Relaxed structures from a DFT study of Zr(NMe2)4 adsorbed on bare α-Al2O3(0001)

They can include metastable forms and reference structures, such as a clean host or a free molecule. Learned potentials proposed many of the starting structures, and made any amorphous part.

A slab (Al56C8H24N4O84Zr), relaxed in r2SCAN+rVV10 with the first 35 atoms held:
177
Lattice="12.5758 0 0 -6.2879 10.891 0 0 0 31" pbc="T T F"
Al 0.001 0 5
Al 8.085 1.556 5
Al 3.594 3.112 5
Al -0.897 4.668 5
Al 7.187 6.224 5
Al 2.696 7.78 5
Al -1.796 9.335 5
O 11.002 0.59 5.137
O 1.299 1.069 5.137
O 3.871 1.453 5.137
O 6.511 2.146 5.137
O 9.383 2.625 5.137
O -0.621 3.009 5.137
O 2.019 3.702 5.137
O 4.892 4.181 5.137
O 7.464 4.565 5.137
O -2.472 5.258 5.137
O 0.401 5.737 5.137
O 2.972 6.121 5.137
O 5.612 6.814 5.137
O -4.091 7.293 5.137
O -1.519 7.677 5.137
O 1.121 8.369 5.137
O 3.994 8.848 5.137
O 6.565 9.233 5.137
O -3.37 9.925 5.137
O -0.498 10.404 5.137
O 2.074 10.789 5.137
Al 5.391 1.038 6.002
Al 0.899 2.594 6.002
Al 8.984 4.149 6.002
Al 4.492 5.705 6.002
Al 0.001 7.261 6.002
Al -4.49 8.817 6.002
Al 3.594 10.373 6.002
Al 2.695 0.519 6.284
Al 10.782 2.074 6.283
Al 6.289 3.633 6.283
Al 1.797 5.187 6.283
Al -2.694 6.743 6.284
Al 5.391 8.298 6.283
Al 0.897 9.853 6.283
O 4.279 0.06 7.283
O 6.795 0.562 7.288
O 9.592 0.936 7.288
O -0.219 1.619 7.284
O 2.303 2.117 7.283
O 5.107 2.49 7.281
O 7.87 3.171 7.288
O 10.382 3.669 7.28
O 0.612 4.042 7.279
O 3.382 4.731 7.279
O 5.895 5.223 7.285
O 8.693 5.601 7.283
O -1.115 6.283 7.283
O 1.399 6.786 7.278
O 4.204 7.159 7.282
O 6.975 7.843 7.274
O -3.092 8.341 7.274
O -0.284 8.717 7.284
O 2.478 9.402 7.279
O 4.997 9.899 7.282
O -4.778 10.266 7.274
Al 0.009 0 8.177
Al 8.085 1.556 8.188
Al 3.599 3.115 8.166
Al -0.897 4.662 8.167
Al 7.184 6.231 8.178
Al 2.691 7.783 8.164
Al -1.8 9.33 8.178
Al 5.391 1.033 8.573
Al 0.898 2.584 8.605
Al 8.98 4.152 8.573
Al 4.501 5.709 8.604
Al -0.007 7.266 8.604
Al -4.49 8.816 8.575
Al 3.598 10.376 8.573
O 1.113 0.952 9.448
O 5.808 6.709 9.447
O -1.526 7.898 9.449
O 8.386 0.097 9.499
O 11.168 0.477 9.487
O 3.891 1.659 9.474
O 6.671 2.026 9.499
O 9.2 2.547 9.501
O -0.599 3.237 9.489
O 2.2 3.607 9.465
O 4.681 4.088 9.493
O 7.479 4.764 9.49
O -2.306 5.137 9.475
O 0.228 5.627 9.459
O 2.964 6.322 9.459
O 8.304 7.209 9.485
O 1.306 8.236 9.488
O 3.806 8.763 9.47
O 6.583 9.432 9.483
O -3.206 9.81 9.484
O -0.678 10.319 9.489
Al 1.795 5.188 10.365
Al 2.684 0.527 10.469
Al 10.811 2.087 10.493
Al 6.265 3.65 10.493
Al -2.678 6.748 10.47
Al 5.389 8.283 10.464
Al 0.896 9.824 10.494
Al 3.572 3.12 10.746
Al -0.878 4.682 10.748
Al 2.699 7.757 10.741
Al 0.009 0.018 10.759
Al 8.086 1.557 10.776
Al 7.166 6.222 10.762
Al -1.783 9.318 10.761
O 4.22 7.33 11.546
O 6.972 0.436 11.632
Al 5.39 1.032 11.644
O 9.616 1.151 11.633
O -0.368 1.552 11.597
O 2.45 2.014 11.56
O 5.087 2.7 11.633
O 7.672 3.084 11.632
O -1.997 3.581 11.638
Al 8.983 4.151 11.639
O 6.027 5.125 11.602
O 8.705 5.815 11.617
O -1.265 6.215 11.552
O 6.779 7.744 11.632
O -2.91 8.223 11.633
O -0.265 8.886 11.605
O 2.304 9.274 11.635
O 5.174 9.782 11.616
Al 3.593 10.372 11.649
O -4.768 10.483 11.632
O -2.2 10.852 11.616
O 0.654 4.288 11.699
O 3.139 4.641 11.715
O 1.601 6.621 11.692
Al -4.492 8.816 11.676
Al 0.919 2.567 12.092
Al 4.503 5.732 12.094
Al -0.012 7.261 12.083
Zr 1.795 5.171 13.593
H 4.802 3.75 13.662
N 1.095 2.97 13.936
N 4.036 5.713 13.924
N 0.196 6.869 13.917
H 4.349 7.792 13.851
H -0.995 3.372 14.012
H 1.903 8.116 14.059
H -0.573 1.681 14.21
H 3.054 2.233 14.2
H -1.667 5.885 14.153
H -1.769 7.637 14.154
C 4.752 4.516 14.443
C -0.264 2.7 14.47
C -1.162 6.789 14.496
H 0.395 8.918 14.452
H 1.79 1.091 14.629
C 4.397 6.987 14.587
C 0.94 7.971 14.557
C 2.071 2.151 14.666
H 5.787 4.779 14.685
H 5.427 6.939 14.956
H 4.288 4.072 15.324
H 3.745 7.24 15.422
H -0.297 2.801 15.554
H -0.184 4.882 15.629
H -1.138 6.808 15.586
H 1.116 7.766 15.617
H 2.139 2.465 15.713
N 1.91 5.225 15.701
C 0.623 5.024 16.342
H 3.869 5.555 16.471
C 2.85 5.392 16.792
H 0.638 4.144 17.004
H 0.356 5.886 16.973
H 2.845 4.508 17.449
H 2.564 6.248 17.424

The free adsorbate (C8H24N4Zr), relaxed in r2SCAN+rVV10:
37
C8H24N4Zr
Zr -0.013 0.03 -0.052
C 2.829 -0.328 -1.538
N 1.885 0.408 -0.735
C 2.44 1.642 -0.216
H 3.16 0.253 -2.412
H 3.733 -0.592 -0.968
H 2.375 -1.253 -1.9
H 3.331 1.466 0.406
H 1.707 2.164 0.414
H 2.728 2.335 -1.02
C -2.707 1.121 -0.455
N -1.328 1.435 -0.766
C -1.191 2.647 -1.535
H -3.318 0.995 -1.362
H -2.775 0.179 0.108
H -3.183 1.9 0.16
H -0.139 2.842 -1.751
H -1.595 3.519 -0.999
H -1.724 2.584 -2.495
C -0.265 -3.075 -0.011
N -0.536 -1.846 -0.724
C -1.33 -2.076 -1.912
H 0.322 -2.879 0.89
H 0.3 -3.787 -0.631
H -1.192 -3.581 0.302
H -1.538 -1.133 -2.425
H -0.812 -2.735 -2.625
H -2.295 -2.551 -1.676
C 1.148 -0.566 2.712
N 0.033 0.039 2.016
C -0.912 0.636 2.931
H 1.873 -0.976 2.001
H 1.683 0.163 3.341
H 0.826 -1.388 3.37
H -1.739 1.098 2.386
H -1.339 -0.108 3.621
H -0.445 1.418 3.549
